Relaxed crystal structures

Ti3SnO8 (Cmmm), relaxed in r2SCAN:
{"group": "Cmmm", "cell": {"a": 6.561, "b": 6.56, "c": 6.039}, "sites": [["Sn", "2a", 0, 0, 0], ["Ti", "2d", 0, 0, 0.5], ["Ti", "4l", 0, 0.5, 0.255], ["O", "8n", 0, 0.1998, 0.2617], ["O", "4g", 0.3121, 0, 0], ["O", "4h", 0.3054, 0, 0.5]]}

Ce3GeO8 (I-42m), relaxed in r2SCAN:
{"group": "I-42m", "cell": {"a": 5.333, "c": 11.023}, "sites": [["Ce", "2a", 0, 0, 0], ["Ce", "4d", 0, 0.5, 0.25], ["Ge", "2b", 0, 0, 0.5], ["O", "8i", 0.1942, 0.1942, 0.1553], ["O", "8i", 0.1981, 0.1981, 0.4101]]}

Ti3GeO8 (Cmmm), relaxed in r2SCAN:
{"group": "Cmmm", "cell": {"a": 6.428, "b": 6.44, "c": 5.878}, "sites": [["Ge", "2a", 0, 0, 0], ["Ti", "2d", 0, 0, 0.5], ["Ti", "4l", 0, 0.5, 0.2479], ["O", "8n", 0, 0.1928, 0.2425], ["O", "4g", 0.2991, 0, 0], ["O", "4h", 0.3051, 0, 0.5]]}
